Relaxed structures from a DFT study of the reaction PH3(g) + H* → PH2* + H2(g) (exchange with a surface group; the two bonds swap partners) at a surface Si atom on H-covered Si0.5Ge0.5(001)-2×1, strained to the lattice of Si (−2.0%)

They can include metastable forms and reference structures, such as a clean host or a free molecule. Learned potentials proposed many of the starting structures, and made any amorphous part.

A slab (Ge55H51PSi57), relaxed in r2SCAN+rVV10 with the first 64 atoms held:
164
Lattice="15.3748 0 0 0 15.3748 0 0 0 27.5" pbc="T T F"
H 1.922 0.803 6.033
H 5.766 0.766 6
H 9.609 0.803 6.033
H 13.453 0.766 6
H 1.922 3.04 6.033
H 9.609 3.04 6.033
H 5.766 3.078 6
H 13.453 3.078 6
H 1.922 4.647 6.033
H 5.766 4.647 6.033
H 9.609 4.61 6
H 13.453 4.61 6
H 1.922 6.884 6.033
H 5.766 6.884 6.033
H 9.609 6.921 6
H 13.453 6.921 6
H 1.922 8.453 6
H 5.766 8.453 6
H 9.609 8.453 6
H 13.453 8.491 6.033
H 13.453 10.728 6.033
H 1.922 10.765 6
H 5.766 10.765 6
H 9.609 10.765 6
H 1.922 12.335 6.033
H 5.766 12.335 6.033
H 9.609 12.297 6
H 13.453 12.335 6.033
H 1.922 14.571 6.033
H 5.766 14.571 6.033
H 9.609 14.609 6
H 13.453 14.571 6.033
Si 1.922 1.922 7.018
Ge 5.766 1.922 7.018
Si 9.609 1.922 7.018
Ge 13.453 1.922 7.018
Si 1.922 5.766 7.018
Si 5.766 5.766 7.018
Ge 9.609 5.766 7.018
Ge 13.453 5.766 7.018
Ge 1.922 9.609 7.018
Ge 5.766 9.609 7.018
Ge 9.609 9.609 7.018
Si 13.453 9.609 7.018
Si 1.922 13.453 7.018
Si 5.766 13.453 7.018
Ge 9.609 13.453 7.018
Si 13.453 13.453 7.018
Si 0 1.922 8.424
Ge 3.844 1.922 8.424
Si 7.687 1.922 8.424
Ge 11.531 1.922 8.424
Ge 0 5.766 8.424
Si 3.844 5.766 8.424
Ge 7.687 5.766 8.424
Ge 11.531 5.766 8.424
Ge 0 9.609 8.424
Si 3.844 9.609 8.424
Si 7.687 9.609 8.424
Si 11.531 9.609 8.424
Ge 0 13.453 8.424
Ge 3.844 13.453 8.424
Si 7.687 13.453 8.424
Si 11.531 13.453 8.424
Si 7.683 0.002 9.784
Si 15.342 0.028 9.809
Ge 7.655 3.818 9.837
Si 11.578 3.843 9.827
Ge 15.32 3.814 9.841
Si 3.869 3.87 9.791
Ge 3.847 7.69 9.818
Ge 7.682 7.714 9.846
Ge 11.548 7.718 9.843
Si 15.372 7.688 9.818
Ge 3.855 11.499 9.838
Si 7.689 11.529 9.781
Si 11.538 11.532 9.776
Si 15.361 11.53 9.818
Ge 3.844 0 9.868
Ge 11.56 15.344 9.858
Si 1.895 7.71 11.145
Si 1.89 11.508 11.141
Si 9.612 11.534 11.103
Si 9.574 15.361 11.149
Si 1.869 0.02 11.152
Ge 1.952 3.825 11.156
Ge 9.642 3.818 11.17
Si 9.615 7.721 11.188
Si 13.491 0 11.286
Si 13.422 3.813 11.292
Ge 5.721 3.854 11.316
Ge 5.759 7.694 11.337
Ge 13.499 7.706 11.299
Ge 5.811 11.519 11.294
Ge 13.446 11.544 11.257
Ge 5.807 15.371 11.301
Si 1.925 1.897 12.51
Si 9.599 1.878 12.502
Ge 1.923 5.797 12.525
Ge 9.616 5.791 12.542
Si 1.905 9.612 12.478
Si 9.606 9.644 12.474
Ge 1.901 13.448 12.486
Si 9.585 13.438 12.453
Si 13.444 1.905 12.676
Ge 13.487 5.733 12.744
Si 13.489 9.633 12.712
Si 13.488 13.475 12.692
Ge 5.726 1.921 12.794
Ge 5.767 5.772 12.826
Ge 5.772 9.616 12.822
Ge 5.782 13.442 12.793
Ge 11.45 13.459 13.944
Ge 0.062 1.947 13.995
Si 3.681 1.902 14.041
Ge 11.45 1.923 13.996
Si 0.097 9.615 13.972
Si 3.678 9.605 14.013
Si 7.853 9.63 14.034
Ge 11.464 9.596 13.976
Si 0.066 13.421 14.007
Si 3.715 13.443 14.03
Si 7.844 13.428 14.023
Ge 7.807 1.893 14.068
Si 0.109 5.774 14.052
Ge 3.728 5.803 14.15
Ge 11.471 5.771 14.101
Ge 7.807 5.799 14.159
Si 0.644 7.721 15.242
Si 0.638 11.514 15.233
Ge 3.072 3.8 15.347
Si 10.896 3.819 15.31
Si 0.641 3.862 15.286
Si 10.867 7.723 15.3
Si 3.04 7.762 15.306
Si 8.477 7.77 15.317
Ge 3.078 11.525 15.282
Si 8.419 11.534 15.267
Ge 10.852 11.535 15.283
Ge 0.635 15.342 15.292
Si 8.406 15.314 15.288
Ge 3.122 15.351 15.311
Ge 10.836 15.358 15.305
Ge 8.47 3.817 15.393
H 0.07 7.762 16.62
H 0.066 11.491 16.611
H 7.856 11.536 16.649
H 0.054 3.831 16.657
H 11.492 3.752 16.676
H 11.431 7.802 16.68
H 3.515 7.863 16.716
H 7.974 7.858 16.719
H 3.634 11.504 16.713
H 11.456 11.562 16.695
H 7.843 15.287 16.67
H 11.444 15.321 16.715
H 0.051 15.358 16.712
H 3.682 15.354 16.74
H 3.617 3.723 16.78
H 7.927 3.754 16.828
P 5.743 6.16 17.525
H 5.707 7.477 18.046
H 4.695 5.703 18.366
H 6.768 5.739 18.412

A slab (Ge55H51PSi57), relaxed in r2SCAN+rVV10 with the first 64 atoms held:
164
Lattice="15.3748 0 0 0 15.3748 0 0 0 27.5" pbc="T T F"
H 1.922 0.803 6.033
H 5.766 0.766 6
H 9.609 0.803 6.033
H 13.453 0.766 6
H 1.922 3.04 6.033
H 9.609 3.04 6.033
H 5.766 3.078 6
H 13.453 3.078 6
H 1.922 4.647 6.033
H 5.766 4.647 6.033
H 9.609 4.61 6
H 13.453 4.61 6
H 1.922 6.884 6.033
H 5.766 6.884 6.033
H 9.609 6.921 6
H 13.453 6.921 6
H 1.922 8.453 6
H 5.766 8.453 6
H 9.609 8.453 6
H 13.453 8.491 6.033
H 13.453 10.728 6.033
H 1.922 10.765 6
H 5.766 10.765 6
H 9.609 10.765 6
H 1.922 12.335 6.033
H 5.766 12.335 6.033
H 9.609 12.297 6
H 13.453 12.335 6.033
H 1.922 14.571 6.033
H 5.766 14.571 6.033
H 9.609 14.609 6
H 13.453 14.571 6.033
Si 1.922 1.922 7.018
Ge 5.766 1.922 7.018
Si 9.609 1.922 7.018
Ge 13.453 1.922 7.018
Si 1.922 5.766 7.018
Si 5.766 5.766 7.018
Ge 9.609 5.766 7.018
Ge 13.453 5.766 7.018
Ge 1.922 9.609 7.018
Ge 5.766 9.609 7.018
Ge 9.609 9.609 7.018
Si 13.453 9.609 7.018
Si 1.922 13.453 7.018
Si 5.766 13.453 7.018
Ge 9.609 13.453 7.018
Si 13.453 13.453 7.018
Si 0 1.922 8.424
Ge 3.844 1.922 8.424
Si 7.687 1.922 8.424
Ge 11.531 1.922 8.424
Ge 0 5.766 8.424
Si 3.844 5.766 8.424
Ge 7.687 5.766 8.424
Ge 11.531 5.766 8.424
Ge 0 9.609 8.424
Si 3.844 9.609 8.424
Si 7.687 9.609 8.424
Si 11.531 9.609 8.424
Ge 0 13.453 8.424
Ge 3.844 13.453 8.424
Si 7.687 13.453 8.424
Si 11.531 13.453 8.424
Si 7.684 0.002 9.783
Si 15.342 0.028 9.81
Ge 7.656 3.818 9.836
Si 11.58 3.843 9.827
Ge 15.319 3.815 9.842
Si 3.868 3.87 9.79
Ge 3.846 7.69 9.817
Ge 7.682 7.714 9.845
Ge 11.549 7.718 9.844
Si 15.371 7.688 9.818
Ge 3.854 11.499 9.837
Si 7.69 11.529 9.78
Si 11.539 11.531 9.778
Si 15.359 11.53 9.818
Ge 3.844 0 9.869
Ge 11.561 15.344 9.858
Si 1.894 7.712 11.144
Si 1.889 11.51 11.141
Si 9.612 11.534 11.104
Si 9.575 15.361 11.149
Si 1.869 0.02 11.152
Ge 1.952 3.825 11.156
Ge 9.643 3.816 11.169
Si 9.615 7.723 11.186
Si 13.492 0 11.288
Ge 5.721 3.849 11.311
Si 13.423 3.815 11.297
Ge 5.758 7.697 11.333
Ge 13.499 7.706 11.301
Ge 5.811 11.521 11.291
Ge 13.445 11.541 11.262
Ge 5.808 15.371 11.301
Si 1.926 1.898 12.511
Si 9.6 1.877 12.504
Ge 1.918 5.798 12.523
Ge 9.624 5.791 12.537
Si 1.903 9.613 12.477
Si 9.604 9.643 12.477
Ge 1.901 13.449 12.486
Si 9.586 13.437 12.454
Si 13.445 1.906 12.679
Si 13.487 9.63 12.72
Si 13.488 13.475 12.694
Ge 5.728 1.919 12.793
Ge 13.489 5.736 12.751
Ge 5.767 5.769 12.813
Ge 5.772 9.619 12.818
Ge 5.782 13.442 12.793
Ge 11.45 13.458 13.946
Ge 0.065 1.949 13.998
Si 3.684 1.901 14.04
Ge 11.45 1.922 13.998
Si 0.1 9.614 13.976
Si 3.679 9.607 14.006
Si 7.849 9.628 14.034
Ge 11.459 9.592 13.984
Si 0.067 13.421 14.008
Si 3.716 13.443 14.029
Si 7.844 13.427 14.023
Ge 7.807 1.892 14.07
Si 0.113 5.777 14.06
Ge 3.729 5.806 14.138
Ge 7.809 5.793 14.141
Ge 11.469 5.773 14.107
Si 0.659 7.723 15.25
Si 0.64 11.514 15.234
Ge 3.08 3.802 15.343
Si 10.892 3.819 15.312
Si 0.648 3.864 15.29
Si 10.849 7.721 15.309
Si 3.059 7.766 15.307
Si 8.456 7.762 15.316
Ge 3.08 11.525 15.281
Si 8.416 11.533 15.268
Ge 10.849 11.535 15.286
Ge 0.637 15.343 15.293
Si 8.405 15.312 15.289
Ge 3.125 15.352 15.312
Ge 10.835 15.357 15.306
Ge 8.466 3.818 15.393
H 0.082 7.765 16.626
H 0.069 11.491 16.613
H 7.851 11.537 16.649
H 0.066 3.831 16.663
H 11.486 3.752 16.678
H 7.918 7.825 16.707
H 11.412 7.799 16.689
H 3.571 7.858 16.704
H 3.638 11.501 16.711
H 11.451 11.563 16.698
H 7.841 15.285 16.671
H 11.443 15.32 16.716
H 0.054 15.358 16.714
H 3.685 15.356 16.74
H 3.635 3.732 16.773
H 7.916 3.777 16.825
H 5.667 5.879 16.763
P 5.731 5.719 18.175
H 4.327 5.864 18.325
H 5.968 7.102 18.391

A slab (Ge55H51PSi57), relaxed in r2SCAN+rVV10 with the first 64 atoms held:
164
Lattice="15.3748 0 0 0 15.3748 0 0 0 27.5" pbc="T T F"
H 1.922 0.803 6.033
H 5.766 0.766 6
H 9.609 0.803 6.033
H 13.453 0.766 6
H 1.922 3.04 6.033
H 9.609 3.04 6.033
H 5.766 3.078 6
H 13.453 3.078 6
H 1.922 4.647 6.033
H 5.766 4.647 6.033
H 9.609 4.61 6
H 13.453 4.61 6
H 1.922 6.884 6.033
H 5.766 6.884 6.033
H 9.609 6.921 6
H 13.453 6.921 6
H 1.922 8.453 6
H 5.766 8.453 6
H 9.609 8.453 6
H 13.453 8.491 6.033
H 13.453 10.728 6.033
H 1.922 10.765 6
H 5.766 10.765 6
H 9.609 10.765 6
H 1.922 12.335 6.033
H 5.766 12.335 6.033
H 9.609 12.297 6
H 13.453 12.335 6.033
H 1.922 14.571 6.033
H 5.766 14.571 6.033
H 9.609 14.609 6
H 13.453 14.571 6.033
Si 1.922 1.922 7.018
Ge 5.766 1.922 7.018
Si 9.609 1.922 7.018
Ge 13.453 1.922 7.018
Si 1.922 5.766 7.018
Si 5.766 5.766 7.018
Ge 9.609 5.766 7.018
Ge 13.453 5.766 7.018
Ge 1.922 9.609 7.018
Ge 5.766 9.609 7.018
Ge 9.609 9.609 7.018
Si 13.453 9.609 7.018
Si 1.922 13.453 7.018
Si 5.766 13.453 7.018
Ge 9.609 13.453 7.018
Si 13.453 13.453 7.018
Si 0 1.922 8.424
Ge 3.844 1.922 8.424
Si 7.687 1.922 8.424
Ge 11.531 1.922 8.424
Ge 0 5.766 8.424
Si 3.844 5.766 8.424
Ge 7.687 5.766 8.424
Ge 11.531 5.766 8.424
Ge 0 9.609 8.424
Si 3.844 9.609 8.424
Si 7.687 9.609 8.424
Si 11.531 9.609 8.424
Ge 0 13.453 8.424
Ge 3.844 13.453 8.424
Si 7.687 13.453 8.424
Si 11.531 13.453 8.424
Si 7.683 0.001 9.783
Si 15.342 0.028 9.81
Ge 7.658 3.818 9.835
Si 11.581 3.843 9.828
Ge 15.318 3.814 9.842
Si 3.867 3.87 9.789
Ge 3.846 7.69 9.817
Ge 7.684 7.714 9.845
Ge 11.55 7.718 9.844
Si 15.37 7.688 9.819
Ge 3.853 11.499 9.837
Si 7.689 11.529 9.78
Si 11.54 11.531 9.778
Si 15.361 11.529 9.819
Ge 3.843 0 9.868
Ge 11.561 15.344 9.858
Si 1.894 7.713 11.143
Si 1.89 11.508 11.143
Si 9.612 11.535 11.102
Si 9.574 15.361 11.147
Si 1.869 0.02 11.154
Ge 1.951 3.823 11.155
Ge 9.644 3.818 11.171
Si 9.616 7.721 11.187
Si 13.492 0 11.288
Ge 5.722 3.848 11.309
Si 13.422 3.816 11.299
Ge 5.759 7.697 11.332
Ge 13.499 7.705 11.303
Ge 5.811 11.521 11.291
Ge 13.447 11.541 11.263
Ge 5.807 15.37 11.3
Si 1.926 1.898 12.513
Si 9.598 1.876 12.501
Ge 1.914 5.797 12.518
Ge 9.627 5.792 12.543
Si 1.906 9.611 12.48
Si 9.603 9.645 12.472
Ge 1.901 13.448 12.486
Si 9.586 13.438 12.453
Si 13.446 1.906 12.68
Si 13.49 9.629 12.721
Si 13.488 13.475 12.694
Ge 5.725 1.919 12.792
Ge 13.487 5.736 12.758
Ge 5.769 5.769 12.808
Ge 5.771 9.619 12.817
Ge 5.782 13.442 12.792
Ge 11.45 13.458 13.945
Ge 0.065 1.95 14
Si 3.684 1.903 14.044
Ge 11.447 1.922 13.993
Si 0.103 9.611 13.98
Si 3.682 9.604 14.012
Si 7.849 9.63 14.029
Ge 11.458 9.594 13.977
Si 0.067 13.421 14.009
Si 3.716 13.443 14.029
Si 7.843 13.428 14.021
Ge 7.804 1.891 14.066
Si 0.115 5.777 14.062
Ge 3.728 5.802 14.124
Ge 7.808 5.798 14.141
Ge 11.469 5.774 14.122
Si 0.641 11.514 15.235
Ge 3.083 3.808 15.344
Si 10.888 3.811 15.315
Si 0.651 3.864 15.292
Si 0.667 7.72 15.255
Si 10.844 7.731 15.31
Si 3.07 7.755 15.308
Si 8.448 7.769 15.319
Ge 3.082 11.525 15.282
Si 8.416 11.534 15.266
Ge 10.849 11.535 15.283
Ge 0.637 15.342 15.294
Si 8.405 15.313 15.287
Ge 3.125 15.351 15.312
Ge 10.835 15.358 15.304
Ge 8.459 3.818 15.39
H 0.09 7.761 16.631
H 0.071 11.492 16.614
H 7.851 11.536 16.647
H 11.481 3.728 16.681
H 0.068 3.833 16.665
H 3.594 7.821 16.703
H 7.896 7.836 16.704
H 11.417 7.83 16.684
H 3.639 11.505 16.712
H 11.452 11.56 16.696
H 7.841 15.287 16.669
H 11.442 15.324 16.714
H 0.055 15.357 16.715
H 3.685 15.352 16.741
H 3.644 3.761 16.772
H 7.9 3.772 16.82
H 9.702 5.77 17.652
P 10.393 5.952 18.881
H 9.824 7.236 19.087
H 9.374 5.299 19.625

A slab (Ge55H49PSi57), relaxed in r2SCAN+rVV10 with the first 64 atoms held:
162
Lattice="15.3748 0 0 0 15.3748 0 0 0 27.5" pbc="T T F"
H 1.922 0.803 6.033
H 5.766 0.766 6
H 9.609 0.803 6.033
H 13.453 0.766 6
H 1.922 3.04 6.033
H 9.609 3.04 6.033
H 5.766 3.078 6
H 13.453 3.078 6
H 1.922 4.647 6.033
H 5.766 4.647 6.033
H 9.609 4.61 6
H 13.453 4.61 6
H 1.922 6.884 6.033
H 5.766 6.884 6.033
H 9.609 6.921 6
H 13.453 6.921 6
H 1.922 8.453 6
H 5.766 8.453 6
H 9.609 8.453 6
H 13.453 8.491 6.033
H 13.453 10.728 6.033
H 1.922 10.765 6
H 5.766 10.765 6
H 9.609 10.765 6
H 1.922 12.335 6.033
H 5.766 12.335 6.033
H 9.609 12.297 6
H 13.453 12.335 6.033
H 1.922 14.571 6.033
H 5.766 14.571 6.033
H 9.609 14.609 6
H 13.453 14.571 6.033
Si 1.922 1.922 7.018
Ge 5.766 1.922 7.018
Si 9.609 1.922 7.018
Ge 13.453 1.922 7.018
Si 1.922 5.766 7.018
Si 5.766 5.766 7.018
Ge 9.609 5.766 7.018
Ge 13.453 5.766 7.018
Ge 1.922 9.609 7.018
Ge 5.766 9.609 7.018
Ge 9.609 9.609 7.018
Si 13.453 9.609 7.018
Si 1.922 13.453 7.018
Si 5.766 13.453 7.018
Ge 9.609 13.453 7.018
Si 13.453 13.453 7.018
Si 0 1.922 8.424
Ge 3.844 1.922 8.424
Si 7.687 1.922 8.424
Ge 11.531 1.922 8.424
Ge 0 5.766 8.424
Si 3.844 5.766 8.424
Ge 7.687 5.766 8.424
Ge 11.531 5.766 8.424
Ge 0 9.609 8.424
Si 3.844 9.609 8.424
Si 7.687 9.609 8.424
Si 11.531 9.609 8.424
Ge 0 13.453 8.424
Ge 3.844 13.453 8.424
Si 7.687 13.453 8.424
Si 11.531 13.453 8.424
Si 7.684 0.002 9.784
Si 15.341 0.028 9.811
Ge 7.657 3.818 9.834
Si 11.582 3.842 9.826
Ge 15.318 3.814 9.842
Si 3.866 3.869 9.788
Ge 3.845 7.69 9.816
Ge 7.683 7.715 9.844
Ge 11.551 7.718 9.843
Si 15.37 7.688 9.819
Ge 3.854 11.499 9.838
Si 7.69 11.529 9.781
Si 11.54 11.531 9.778
Si 15.36 11.529 9.82
Ge 3.843 0 9.869
Ge 11.561 15.344 9.859
Si 1.894 7.713 11.143
Si 1.89 11.508 11.144
Si 9.613 11.535 11.103
Si 1.869 0.02 11.154
Ge 1.951 3.823 11.155
Ge 9.644 3.814 11.166
Si 9.616 7.725 11.185
Si 9.574 15.362 11.15
Si 13.491 0.001 11.29
Ge 5.72 3.846 11.306
Si 13.422 3.816 11.299
Ge 5.758 7.699 11.33
Ge 13.498 7.706 11.304
Ge 5.811 11.521 11.291
Ge 13.446 11.54 11.265
Ge 5.807 15.37 11.3
Si 1.926 1.898 12.513
Si 9.598 1.878 12.505
Ge 1.914 5.798 12.518
Ge 9.627 5.791 12.53
Si 1.907 9.611 12.481
Si 9.607 9.645 12.476
Ge 1.901 13.448 12.487
Si 9.586 13.438 12.454
Si 13.443 1.907 12.683
Si 13.488 9.629 12.725
Si 13.487 13.475 12.696
Ge 5.726 1.919 12.792
Ge 13.486 5.737 12.756
Ge 5.764 5.768 12.801
Ge 5.773 9.618 12.818
Ge 5.782 13.442 12.792
Ge 11.448 13.458 13.948
Ge 0.065 1.949 14.001
Si 3.684 1.902 14.044
Ge 11.446 1.925 14.002
Si 0.103 9.611 13.981
Si 3.683 9.605 14.013
Si 7.852 9.629 14.032
Ge 11.457 9.594 13.988
Si 0.067 13.42 14.01
Si 3.717 13.442 14.03
Si 7.843 13.427 14.021
Ge 7.803 1.894 14.07
Si 0.113 5.777 14.062
Ge 3.729 5.801 14.125
Ge 7.806 5.798 14.122
Ge 11.464 5.775 14.111
Si 0.642 11.514 15.236
Ge 3.084 3.807 15.344
Si 10.882 3.822 15.315
Si 0.651 3.864 15.292
Si 0.666 7.72 15.254
Si 10.833 7.723 15.309
Si 3.068 7.754 15.306
Si 8.436 7.759 15.322
Ge 3.083 11.525 15.284
Si 8.412 11.535 15.27
Ge 10.846 11.537 15.29
Ge 0.638 15.342 15.294
Si 8.402 15.312 15.289
Ge 3.125 15.351 15.312
Ge 10.833 15.358 15.307
Ge 8.454 3.829 15.387
H 0.091 7.761 16.631
H 0.072 11.492 16.615
H 7.844 11.546 16.649
H 0.069 3.833 16.665
H 11.472 3.757 16.684
H 3.588 7.821 16.705
H 11.386 7.797 16.694
H 3.641 11.504 16.714
H 11.449 11.565 16.702
H 7.838 15.284 16.669
H 11.439 15.321 16.718
H 0.055 15.357 16.715
H 3.685 15.353 16.741
H 3.644 3.761 16.773
H 7.896 3.792 16.818
H 6.313 7.739 17.092
P 7.67 7.985 17.445
H 7.912 6.627 17.793
